Relaxed structures from a DFT study of interstitial H in amorphous InGaZnO4 of low density (5.24 g/cm³)

They can include metastable forms and reference structures, such as a clean host or a free molecule. Learned potentials proposed many of the starting structures, and made any amorphous part.

A periodic cell (Ga24HIn24O96Zn24, charge +1), relaxed in r2SCAN:
169
Lattice="13.3354 0 0 0 13.3354 0 0 0 13.3354" pbc="T T T"
Ga 11.082 1.225 0.129
O 6.196 8.951 0.169
In 12.862 9.645 0.253
O 9.329 1.818 0.384
O 6.689 0.51 0.514
O 4.596 3.349 0.462
O 4.416 11.308 0.542
Ga 8.993 3.61 0.603
Ga 5.599 4.918 0.607
In 1.104 6.646 0.612
O 3.136 6.89 0.631
Zn 7.382 7.384 0.574
O 10.893 9.91 0.846
Zn 0.106 3.366 0.896
Zn 5.004 13.045 0.864
O 7.198 3.93 1.04
Zn 6.073 2.262 1.108
Ga 2.008 0.886 1.296
O 1.809 2.701 1.389
O 8.789 12.324 1.491
O 11.511 0.199 1.643
O 0.09 8.16 1.623
In 5.577 10.05 1.779
O 3.675 0.534 1.969
In 10.718 11.601 1.974
O 12.1 2.881 2.22
In 3.394 3.752 2.186
O 9.555 4.304 2.238
O 4.924 5.272 2.327
O 7.711 6.737 2.361
O 12.908 10.758 2.425
O 3.993 8.891 2.462
O 0.762 0.34 2.604
O 1.979 5.406 2.639
In 7.505 0.06 2.669
Zn 7.726 4.853 2.836
In 3.665 6.853 2.763
Ga 12.465 1.212 2.856
O 5.899 11.942 2.94
O 6.223 1.642 3.01
O 2.455 11.43 3.026
Ga 11.098 4.167 3.172
Ga 13.187 9.034 3.22
O 12.373 5.54 3.316
O 6.855 9.327 3.32
Ga 0.729 11.933 3.251
Ga 2.956 9.76 3.68
In 4.046 12.665 3.803
Ga 0.71 4.932 3.885
Ga 7.563 7.721 3.892
O 10.381 11.338 4.011
O 3.985 3.122 4.138
O 1.434 8.902 4.155
Ga 5.777 2.697 4.445
O 0.774 3.17 4.44
O 6.962 4.075 4.43
O 11.989 8.512 4.459
O 11.978 1.062 4.598
O 8.186 0.236 4.726
O 4.166 10.558 4.816
In 6.496 10.727 4.778
O 10.961 3.739 4.918
Zn 12.123 6.633 4.931
O 3.526 7.216 4.857
O 9.015 8.248 4.927
Zn 10.446 9.586 4.876
O 0.236 11.899 5.04
O 2.883 0.343 5.149
O 6.598 6.756 5.21
Ga 9.48 12.343 5.249
In 2.477 2.326 5.283
Zn 12.47 2.734 5.523
O 0.691 5.853 5.522
Zn 1.77 7.567 5.612
O 5.593 12.389 5.816
Ga 12.379 13.094 5.79
Ga 7.226 5.111 5.92
O 8.242 11.167 5.897
O 9.003 5.485 5.977
O 5.932 1.898 6.134
Ga 6.899 0.292 6.153
Zn 1.693 12.602 6.182
In 4.993 7.66 6.268
Ga 9.42 7.194 6.398
O 6.214 9.476 6.515
O 10.761 12.69 6.543
Zn 10.538 4.463 6.637
O 11.224 6.768 6.666
In 4.421 10.732 6.911
O 0.256 0.397 7.036
O 10.421 9.599 6.982
Zn 0.789 4.579 7.058
O 1.875 2.844 7.166
O 0.906 8.257 7.2
O 12.42 3.538 7.329
In 8.178 9.776 7.423
O 3.683 8.829 7.494
O 2.519 11.591 7.547
O 7.043 4.29 7.566
In 12.15 8.415 7.623
O 8.417 7.768 7.843
Zn 11.121 11.263 7.792
O 7.565 0.296 7.88
O 5.279 6.404 7.906
Zn 1.38 10.075 8.002
Ga 0.954 1.602 8.21
In 5.936 2.441 8.251
O 9.946 3.67 8.337
O 12.783 10.37 8.352
O 1.652 5.263 8.657
O 4.848 11.097 8.943
Ga 8.318 4.211 8.963
Zn 3.909 5.414 8.98
In 6.917 6.901 9.019
Ga 11.656 3.117 9.056
O 4.461 3.611 9.121
In 1.509 7.329 9.075
In 8.937 1.222 9.167
O 7.948 10.819 9.203
O 5.063 0.664 9.263
In 3.387 12.602 9.259
O 2.23 0.92 9.362
O 12.771 7.522 9.442
O 10.892 1.455 9.545
O 7.555 2.661 9.622
In 4.175 8.851 9.585
O 10.775 11.793 9.645
In 6.455 12.4 9.571
O 0.052 2.294 9.655
O 1.992 9.368 9.734
Zn 3.339 2.362 9.864
Zn 0.762 4.24 10.008
O 8.205 5.683 10.031
O 3.346 6.929 10.007
O 6.192 8.471 10.111
O 12.189 4.484 10.227
Zn 12.487 10.764 10.26
Ga 9.169 11.527 10.395
Zn 11.624 0.058 10.638
O 8.23 13.178 10.672
O 13.322 12.466 10.79
O 2.023 3.195 11.239
Ga 12.334 7.75 11.183
O 3.053 12.039 11.259
O 6.019 11.375 11.446
Zn 0.545 1.787 11.581
Zn 9.168 6.282 11.629
O 11.773 9.506 11.573
Zn 1.902 9.197 11.675
In 7.092 9.53 11.657
O 3.88 9.21 11.777
O 11.083 6.704 11.922
H 2.451 3.589 12.012
O 8.795 10.804 12.025
Ga 1.348 12.254 12.002
Ga 4.343 10.99 12.094
In 11.652 4.676 12.194
O 0.573 7.855 12.22
O 10.597 13.214 12.302
O 8.535 7.995 12.366
O 9.61 4.523 12.502
Zn 9.976 9.303 12.632
O 12.328 2.421 12.728
O 1.146 10.632 12.812
O 1.387 0.518 12.915
O 5.965 6.331 12.926
Zn 4.535 7.69 12.885
In 8.511 13.173 12.875
O 0.049 5.014 13.303

A periodic cell (Ga24HIn24O96Zn24, charge +1), relaxed in HSE06:
169
Lattice="13.3354 0 0 0 13.3354 0 0 0 13.3354" pbc="T T T"
O 0.013 5.018 0.01
Ga 11.071 1.244 0.14
O 6.206 8.951 0.203
In 12.828 9.789 0.293
O 9.323 1.865 0.366
O 6.645 0.557 0.486
O 4.563 3.379 0.482
In 1.099 6.667 0.519
O 4.454 11.292 0.532
Ga 8.975 3.65 0.616
Ga 5.571 4.937 0.631
Zn 7.383 7.367 0.596
O 3.107 6.921 0.675
O 10.853 9.983 0.829
Zn 4.984 13.047 0.839
Zn 0.097 3.367 0.923
O 7.181 3.96 1.044
Zn 6.051 2.298 1.108
Ga 2 0.892 1.297
O 1.804 2.699 1.41
O 0.057 8.181 1.493
O 8.717 12.394 1.462
O 11.469 0.2 1.649
In 5.589 10.053 1.799
O 3.658 0.508 1.962
In 10.61 11.644 1.95
O 12.081 2.861 2.232
In 3.373 3.771 2.209
O 9.538 4.307 2.254
O 4.894 5.292 2.341
O 7.716 6.749 2.39
O 12.933 10.737 2.392
O 4.038 8.883 2.504
O 0.734 0.313 2.568
In 7.456 0.087 2.683
O 1.984 5.392 2.687
In 3.631 6.857 2.795
Ga 12.449 1.191 2.854
Zn 7.709 4.864 2.86
O 6.226 1.687 3.006
O 2.445 11.405 3.017
O 5.876 11.96 2.959
Ga 13.21 8.994 3.14
Ga 11.075 4.138 3.188
Ga 0.723 11.917 3.236
O 6.881 9.358 3.333
O 12.349 5.496 3.358
Ga 2.967 9.752 3.688
In 4.006 12.654 3.782
Ga 0.7 4.924 3.906
Ga 7.58 7.744 3.909
O 10.37 11.351 3.975
O 3.968 3.12 4.143
O 1.46 8.816 4.059
O 11.997 8.506 4.362
Ga 5.764 2.715 4.459
O 0.763 3.167 4.461
O 6.946 4.097 4.463
O 11.997 1.038 4.595
O 8.182 0.242 4.717
Zn 10.478 9.584 4.849
O 4.141 10.591 4.832
In 6.489 10.749 4.782
O 10.883 3.66 4.913
Zn 12.126 6.655 4.927
O 3.551 7.22 4.885
O 9.047 8.231 4.932
O 0.256 11.892 5.025
O 2.876 0.355 5.124
O 6.631 6.768 5.224
Ga 9.493 12.357 5.228
In 2.471 2.332 5.293
Zn 12.447 2.728 5.513
O 0.683 5.854 5.529
Zn 1.777 7.555 5.611
Ga 12.403 13.078 5.785
O 8.255 11.18 5.853
O 5.622 12.37 5.865
Ga 7.209 5.117 5.965
O 5.89 1.878 6.118
O 8.985 5.49 6.132
Ga 6.903 0.309 6.151
Zn 1.716 12.597 6.179
In 5.03 7.669 6.271
Ga 9.455 7.21 6.423
O 6.242 9.486 6.496
O 10.78 12.68 6.517
Zn 10.439 4.314 6.647
O 11.255 6.842 6.652
O 10.463 9.641 6.947
In 4.452 10.735 6.925
O 0.268 0.374 7.037
Zn 0.728 4.58 7.074
O 1.831 2.842 7.154
O 0.934 8.271 7.2
O 12.351 3.518 7.332
In 8.213 9.821 7.378
O 3.751 8.832 7.499
O 2.547 11.593 7.549
O 7.038 4.185 7.551
In 12.179 8.45 7.619
Zn 11.138 11.284 7.808
O 7.549 0.418 7.879
O 5.427 6.392 7.869
O 8.485 7.85 7.864
Zn 1.407 10.074 8.013
Ga 0.954 1.585 8.208
In 5.951 2.378 8.259
O 9.871 3.545 8.374
O 12.808 10.386 8.362
O 1.565 5.269 8.671
Ga 8.261 4.196 8.977
Zn 4.054 5.415 8.955
In 6.996 6.992 9.021
O 4.846 11.094 8.958
Ga 11.63 3.064 9.07
O 4.466 3.583 9.074
In 1.513 7.315 9.088
O 7.965 10.928 9.101
In 8.917 1.282 9.199
O 5.078 0.628 9.276
O 2.255 0.924 9.336
In 3.401 12.604 9.261
O 12.77 7.554 9.418
O 10.878 1.406 9.563
O 0.047 2.272 9.647
In 4.192 8.855 9.584
In 6.452 12.391 9.585
O 7.509 2.672 9.702
O 2.026 9.345 9.726
O 10.783 11.745 9.676
Zn 3.311 2.401 9.867
O 3.4 6.917 9.902
Zn 0.714 4.231 10.006
O 8.225 5.702 9.993
O 6.215 8.506 10.119
O 12.137 4.424 10.251
Zn 12.503 10.748 10.27
Ga 9.149 11.529 10.379
Zn 11.589 0.015 10.671
O 8.227 13.183 10.69
O 13.311 12.459 10.839
O 2.007 3.195 11.242
Ga 12.392 7.729 11.176
O 3.068 12.025 11.257
O 6.038 11.349 11.447
Zn 0.538 1.777 11.589
Zn 9.185 6.277 11.614
O 11.868 9.478 11.633
Zn 1.911 9.175 11.668
In 7.096 9.501 11.705
O 3.897 9.197 11.776
O 11.108 6.71 11.893
O 8.816 10.698 11.944
H 2.441 3.58 12.012
O 0.719 7.669 12.02
Ga 1.371 12.246 12.002
Ga 4.363 10.973 12.086
In 11.649 4.69 12.207
O 10.553 13.23 12.333
O 8.538 7.954 12.398
O 9.622 4.548 12.527
Zn 10.003 9.257 12.612
O 12.335 2.407 12.747
O 1.156 10.612 12.795
O 1.416 0.507 12.911
O 5.942 6.339 12.948
Zn 4.525 7.699 12.929
In 8.474 13.302 12.867

A periodic cell (Ga24HIn24O96Zn24, charge +1), relaxed in r2SCAN:
169
Lattice="13.3354 0 0 0 13.3354 0 0 0 13.3354" pbc="T T T"
Ga 11.074 1.216 0.119
O 6.179 8.934 0.145
In 12.857 9.632 0.239
O 9.324 1.803 0.402
O 6.689 0.491 0.504
O 4.607 3.328 0.463
O 4.399 11.307 0.51
Ga 9.004 3.596 0.633
Ga 5.603 4.902 0.604
In 1.097 6.637 0.604
O 3.127 6.872 0.618
Zn 7.366 7.369 0.553
O 10.89 9.893 0.839
Zn 0.108 3.363 0.918
Zn 4.998 13.038 0.856
O 7.206 3.923 1.05
Zn 6.09 2.248 1.107
Ga 2.001 0.865 1.308
O 1.809 2.68 1.396
O 8.792 12.303 1.482
O 11.512 0.183 1.624
O 0.081 8.149 1.616
In 5.549 10.04 1.748
O 3.672 0.517 1.971
In 10.721 11.586 1.969
In 3.402 3.728 2.185
O 12.118 2.874 2.258
O 9.564 4.265 2.286
O 4.922 5.262 2.318
O 7.718 6.726 2.338
O 3.969 8.877 2.438
O 12.895 10.745 2.423
O 0.752 0.321 2.614
O 1.986 5.377 2.648
In 7.503 0.031 2.66
Zn 7.73 4.851 2.844
In 3.658 6.837 2.751
Ga 12.451 1.186 2.855
O 5.885 11.924 2.919
O 6.243 1.624 3.006
O 2.442 11.408 3.016
Ga 11.121 4.159 3.2
Ga 13.171 9.019 3.213
O 12.398 5.529 3.313
O 6.83 9.321 3.284
Ga 0.719 11.913 3.26
Ga 2.941 9.737 3.669
In 4.037 12.637 3.793
Ga 0.724 4.899 3.899
Ga 7.546 7.722 3.856
O 10.386 11.339 4.008
O 4.009 3.092 4.128
O 1.413 8.896 4.154
Ga 5.796 2.671 4.443
O 6.943 4.074 4.425
O 0.803 3.146 4.477
O 11.974 8.492 4.455
O 11.929 1.045 4.585
O 8.175 0.211 4.721
O 3.502 7.213 4.841
O 4.16 10.528 4.801
In 6.482 10.702 4.762
Zn 12.136 6.616 4.928
O 8.981 8.288 4.893
Zn 10.441 9.586 4.86
O 11.066 3.774 4.976
O 0.22 11.884 5.044
O 2.884 0.315 5.139
O 6.551 6.774 5.163
In 2.522 2.301 5.297
Ga 9.466 12.323 5.251
O 0.693 5.825 5.54
Zn 12.507 2.674 5.56
Zn 1.755 7.563 5.609
O 8.966 5.54 5.777
O 5.575 12.372 5.789
Ga 12.361 13.082 5.78
Ga 7.19 5.149 5.888
O 8.236 11.127 5.878
O 5.971 1.89 6.146
Ga 6.89 0.257 6.15
Zn 1.674 12.619 6.195
Ga 9.398 7.218 6.34
In 4.967 7.662 6.254
O 6.189 9.473 6.513
O 10.748 12.667 6.546
Zn 10.422 4.537 6.555
O 11.187 6.731 6.646
In 4.39 10.724 6.896
O 0.253 0.442 6.979
Zn 0.904 4.544 7.04
O 10.398 9.552 6.977
O 2.039 2.871 7.192
O 0.88 8.235 7.196
O 12.711 3.201 7.44
In 8.148 9.748 7.419
O 7.107 4.335 7.544
O 3.655 8.815 7.481
O 2.493 11.571 7.534
In 12.127 8.378 7.624
O 7.605 0.158 7.85
O 8.376 7.721 7.793
Zn 11.095 11.227 7.782
O 5.263 6.37 7.862
Zn 1.35 10.065 7.996
Ga 0.837 1.738 8.147
In 5.949 2.461 8.247
O 10.074 3.812 8.276
O 12.751 10.34 8.35
O 1.653 5.242 8.69
Ga 8.401 4.203 8.92
O 4.808 11.085 8.932
Zn 3.902 5.417 8.976
In 6.899 6.84 8.999
In 8.942 1.093 9.133
Ga 11.684 3.107 9.072
In 1.498 7.316 9.074
O 5.096 0.642 9.188
O 2.198 0.95 9.219
O 4.508 3.631 9.155
O 7.938 10.75 9.225
In 3.366 12.642 9.218
O 12.754 7.493 9.438
O 10.865 1.474 9.528
O 7.648 2.629 9.515
In 6.438 12.354 9.543
In 4.162 8.855 9.569
O 10.746 11.809 9.625
Zn 3.257 2.408 9.713
O 1.967 9.352 9.722
O 0.049 2.25 9.771
O 8.217 5.651 10.018
O 3.345 6.932 9.999
Zn 0.763 4.229 10.06
O 6.178 8.427 10.081
O 12.192 4.495 10.229
Zn 12.46 10.753 10.253
Ga 9.16 11.49 10.401
Zn 11.638 0.076 10.612
O 8.205 13.136 10.667
O 13.301 12.437 10.788
O 2.059 3.195 11.235
Ga 12.318 7.734 11.177
O 3.039 12.049 11.223
O 6.006 11.345 11.421
Zn 0.574 1.79 11.633
Zn 9.162 6.258 11.625
In 7.079 9.501 11.625
O 11.751 9.489 11.56
Zn 1.891 9.184 11.662
O 3.869 9.205 11.758
O 11.074 6.687 11.927
H 2.559 3.577 11.97
O 8.782 10.782 12.034
Ga 1.339 12.241 11.986
Ga 4.324 10.991 12.062
In 11.649 4.659 12.203
O 0.558 7.845 12.213
O 8.522 7.974 12.349
O 10.585 13.227 12.269
O 9.61 4.512 12.529
Zn 9.961 9.278 12.635
O 12.322 2.427 12.757
O 1.143 10.62 12.802
O 1.379 0.493 12.925
O 5.954 6.31 12.91
Zn 4.523 7.673 12.864
In 8.508 13.155 12.868
O 0.046 5.002 13.31

A periodic cell (Ga24HIn24O96Zn24, charge +1), relaxed in HSE06:
169
Lattice="13.3354 0 0 0 13.3354 0 0 0 13.3354" pbc="T T T"
O 13.326 5.003 0.027
Ga 11.052 1.259 0.156
O 6.194 8.918 0.183
In 12.823 9.811 0.289
O 9.305 1.887 0.41
O 6.612 0.579 0.478
O 4.529 3.38 0.478
In 1.091 6.648 0.49
O 4.444 11.278 0.502
Ga 5.545 4.933 0.634
Zn 7.377 7.322 0.579
Ga 8.942 3.669 0.706
O 3.092 6.919 0.681
O 10.842 9.99 0.804
Zn 4.964 13.036 0.835
Zn 0.074 3.371 0.972
Zn 6.016 2.311 1.12
O 7.147 3.978 1.094
Ga 1.988 0.873 1.321
O 1.773 2.677 1.441
O 0.038 8.163 1.443
O 8.686 12.409 1.431
O 11.453 0.193 1.645
In 5.604 10.061 1.766
In 10.566 11.647 1.92
O 3.653 0.501 1.97
In 3.351 3.757 2.215
O 12.05 2.856 2.278
O 4.874 5.286 2.341
O 9.464 4.263 2.382
O 7.751 6.745 2.364
O 12.951 10.713 2.375
O 4.078 8.867 2.496
O 0.711 0.292 2.579
In 7.443 0.118 2.665
O 1.956 5.366 2.696
In 3.608 6.845 2.795
Ga 12.429 1.171 2.864
O 5.866 11.984 2.926
O 6.251 1.741 3.015
Zn 7.609 4.892 2.959
O 2.448 11.4 3.019
Ga 13.221 8.963 3.102
Ga 11.042 4.116 3.244
Ga 0.719 11.895 3.246
O 6.96 9.429 3.256
O 12.329 5.454 3.397
Ga 2.979 9.741 3.652
Ga 7.615 7.796 3.842
In 4.012 12.648 3.795
Ga 0.69 4.883 3.931
O 1.481 8.775 3.999
O 10.379 11.367 3.952
O 3.942 3.097 4.132
O 12.015 8.483 4.333
Ga 5.743 2.735 4.484
O 0.747 3.139 4.525
O 11.94 1.036 4.594
O 6.807 4.197 4.583
O 8.2 0.276 4.681
In 6.506 10.759 4.742
Zn 10.526 9.6 4.823
O 4.166 10.544 4.809
Zn 12.127 6.637 4.943
O 3.522 7.177 4.875
O 9.057 8.281 4.909
O 10.883 3.673 5.004
O 0.239 11.876 5.027
O 2.853 0.327 5.118
O 6.572 6.873 5.07
Ga 9.512 12.389 5.201
In 2.487 2.306 5.324
Zn 12.425 2.697 5.575
O 0.678 5.822 5.553
Zn 1.762 7.543 5.587
O 8.241 11.26 5.839
O 5.606 12.373 5.809
Ga 12.4 13.083 5.776
Ga 6.907 0.299 6.103
O 5.845 1.829 6.095
Ga 6.956 5.259 6.12
O 8.78 5.582 6.142
In 5.045 7.747 6.161
Zn 1.698 12.597 6.204
Ga 9.451 7.236 6.386
Zn 9.956 4.152 6.525
O 6.279 9.531 6.477
O 10.775 12.696 6.516
O 11.232 6.87 6.63
O 10.489 9.689 6.907
In 4.463 10.757 6.901
O 0.272 0.38 7.01
Zn 0.813 4.533 7.067
O 1.983 2.875 7.203
O 0.938 8.267 7.173
In 8.256 9.867 7.329
O 3.809 8.82 7.443
O 12.656 3.105 7.469
O 7.155 3.99 7.538
O 5.734 6.229 7.541
O 2.548 11.561 7.536
In 12.176 8.452 7.607
O 7.546 0.451 7.836
Zn 11.162 11.307 7.807
O 8.555 7.912 7.863
Zn 1.404 10.055 8.011
Ga 0.803 1.715 8.154
In 6.018 2.275 8.259
O 9.916 3.536 8.323
O 12.814 10.379 8.366
O 1.462 5.23 8.728
Zn 4.266 5.373 8.8
O 4.546 3.557 8.997
Ga 8.281 4.116 9.017
In 7.084 7.001 8.957
In 1.541 7.263 9.036
O 4.799 11.06 8.959
Ga 11.626 3.004 9.085
O 7.971 10.943 9.065
O 5.107 0.551 9.239
O 2.219 0.958 9.186
In 8.913 1.181 9.214
In 3.366 12.644 9.232
O 12.783 7.551 9.387
In 4.213 8.886 9.539
O 10.863 1.359 9.561
Zn 3.183 2.506 9.643
O 3.55 6.879 9.601
In 6.425 12.314 9.603
O 2.049 9.264 9.695
O 10.782 11.731 9.683
O 0.036 2.21 9.794
O 7.568 2.603 9.78
O 8.235 5.665 9.97
Zn 0.642 4.204 10.076
O 6.232 8.456 10.059
O 12.055 4.395 10.254
Zn 12.488 10.707 10.275
Ga 9.148 11.485 10.38
Zn 11.612 0 10.688
O 8.201 13.123 10.71
O 13.296 12.396 10.874
Ga 12.417 7.674 11.149
O 2.041 3.206 11.216
O 3.062 12.005 11.225
O 6.036 11.265 11.434
Zn 9.187 6.231 11.611
Zn 1.902 9.131 11.641
O 11.902 9.421 11.64
Zn 0.584 1.775 11.654
O 3.895 9.154 11.74
In 7.101 9.426 11.686
H 2.56 3.584 11.934
O 11.115 6.681 11.879
O 0.775 7.563 11.934
O 8.835 10.581 11.892
Ga 1.379 12.215 12.005
Ga 4.347 10.938 12.06
In 11.627 4.652 12.232
O 10.523 13.269 12.328
O 8.534 7.894 12.392
O 9.609 4.559 12.617
Zn 10.024 9.18 12.598
O 12.328 2.418 12.793
O 1.183 10.566 12.784
In 8.45 0.036 12.864
O 1.419 0.472 12.93
O 5.92 6.319 12.933
Zn 4.524 7.7 12.959

A periodic cell (Ga24HIn24O96Zn24, charge -1), relaxed in r2SCAN:
169
Lattice="13.3354 0 0 0 13.3354 0 0 0 13.3354" pbc="T T T"
Ga 11.078 1.236 0.138
O 13.109 5.11 0.098
Zn 4.814 13.334 0.064
O 6.19 8.932 0.198
In 12.887 9.619 0.27
O 9.328 1.836 0.38
O 4.505 11.448 0.506
O 4.52 3.352 0.568
In 1.06 6.606 0.607
Zn 7.372 7.348 0.598
O 6.715 0.498 0.683
Ga 8.875 3.597 0.659
Ga 5.561 4.882 0.685
O 3.081 6.929 0.656
Zn 0.032 3.418 0.865
O 10.932 9.9 0.899
Ga 1.985 0.978 1.156
Zn 5.862 2.153 1.241
O 7.087 3.818 1.183
O 1.689 2.748 1.46
O 8.821 12.328 1.525
O 11.588 0.201 1.618
O 3.701 0.648 1.647
O 0.093 8.14 1.649
In 5.61 10.159 1.752
In 10.756 11.634 1.961
O 12.036 2.854 2.216
In 3.291 3.821 2.217
O 9.428 4.254 2.302
O 4.849 5.32 2.368
O 7.743 6.677 2.353
O 4.039 8.946 2.418
O 13.095 10.784 2.393
O 0.861 0.338 2.56
O 1.855 5.449 2.614
In 7.424 13.309 2.687
Ga 12.554 1.211 2.832
In 3.595 6.917 2.768
Zn 7.604 4.824 2.956
O 5.879 11.871 3.081
O 5.91 1.422 3.221
Ga 10.991 4.09 3.184
Ga 13.296 9.081 3.224
Ga 0.911 11.947 3.242
O 6.981 9.363 3.252
O 2.707 11.541 3.286
O 12.214 5.491 3.372
In 4.193 13.125 3.488
Ga 7.639 7.741 3.831
Ga 3.127 9.806 3.752
Ga 0.596 4.947 3.863
O 10.503 11.386 4.002
O 1.569 8.922 4.106
O 3.887 3.166 4.172
O 0.639 3.18 4.398
O 12.079 8.593 4.46
O 12.061 1.012 4.566
Ga 5.661 2.686 4.578
O 6.793 4.113 4.575
O 8.163 0.206 4.728
In 6.522 10.63 4.825
O 10.718 3.574 4.895
Zn 12.067 6.702 4.896
O 3.486 7.017 4.87
O 9.137 8.15 4.872
Zn 10.475 9.613 4.869
O 2.988 0.45 5.046
O 4.412 9.893 5.04
O 0.38 11.89 5.017
O 6.596 6.849 5.099
Ga 9.54 12.377 5.223
In 2.344 2.371 5.28
Zn 12.339 2.72 5.499
O 0.603 5.884 5.483
Zn 1.765 7.545 5.574
O 8.374 11.084 5.778
Ga 12.504 13.06 5.768
O 5.615 12.245 5.91
Ga 6.942 5.229 6.108
In 4.991 7.825 6.096
Zn 1.886 12.626 6.099
Ga 6.882 0.212 6.196
O 5.842 1.767 6.188
O 8.782 5.481 6.299
Ga 9.438 7.162 6.415
O 10.854 12.724 6.506
Zn 10.216 4.197 6.619
O 11.238 6.827 6.637
O 6.387 9.472 6.697
O 10.518 9.699 6.948
O 0.41 0.386 6.977
Zn 0.533 4.616 7.046
In 4.515 10.711 7.011
O 1.707 2.939 7.115
O 0.944 8.307 7.15
O 12.175 3.535 7.274
In 8.338 9.872 7.45
O 5.629 6.293 7.541
O 3.769 8.775 7.545
O 2.595 11.611 7.539
O 6.92 4.024 7.563
In 12.187 8.459 7.59
O 7.723 0.093 7.834
Zn 11.202 11.345 7.806
O 8.642 7.877 7.925
Zn 1.436 10.102 8.015
Ga 1.006 1.607 8.214
In 5.784 2.324 8.308
O 9.721 3.394 8.353
O 12.845 10.408 8.351
O 1.332 5.293 8.632
Zn 4.252 5.425 8.796
In 7.038 7.04 8.902
Ga 11.557 2.994 9.028
Ga 8.128 4.102 8.986
In 1.555 7.295 8.982
O 5.183 0.452 9.066
O 4.348 3.59 9.081
O 4.801 11.014 9.067
In 8.86 1.222 9.166
O 2.379 1.088 9.322
O 8.003 10.737 9.304
In 3.407 12.675 9.292
O 12.796 7.601 9.422
O 10.815 1.355 9.593
O 13.273 2.203 9.564
In 4.199 8.863 9.624
In 6.496 12.27 9.599
O 7.397 2.56 9.724
O 3.491 6.852 9.725
O 2.008 9.277 9.729
O 10.788 11.73 9.677
O 8.123 5.645 9.964
Zn 3.044 2.783 10.139
Zn 0.591 4.275 10.052
O 11.974 4.389 10.195
O 6.199 8.388 10.159
Zn 12.484 10.697 10.264
Ga 9.205 11.523 10.488
Zn 11.636 0.023 10.666
O 8.22 13.141 10.731
O 13.31 12.402 10.755
Ga 12.319 7.721 11.159
O 2.976 11.897 11.198
O 1.74 3.408 11.322
O 6.025 11.278 11.462
Zn 0.533 1.927 11.573
Zn 9.084 6.257 11.58
O 11.771 9.473 11.611
Zn 1.877 9.189 11.668
In 7.12 9.483 11.685
O 11.016 6.673 11.805
O 3.861 9.156 11.812
Ga 1.318 12.248 11.976
H 4.568 0.752 12.059
O 8.816 10.756 12.09
Ga 4.325 10.954 12.102
In 11.517 4.638 12.174
O 0.552 7.828 12.218
O 10.589 13.193 12.341
O 8.537 7.961 12.4
O 9.471 4.558 12.572
O 12.255 2.469 12.719
Zn 9.994 9.271 12.684
O 1.276 0.532 12.85
O 1.148 10.626 12.819
In 8.49 13.232 12.933
O 5.948 6.286 12.992
Zn 4.55 7.692 12.982
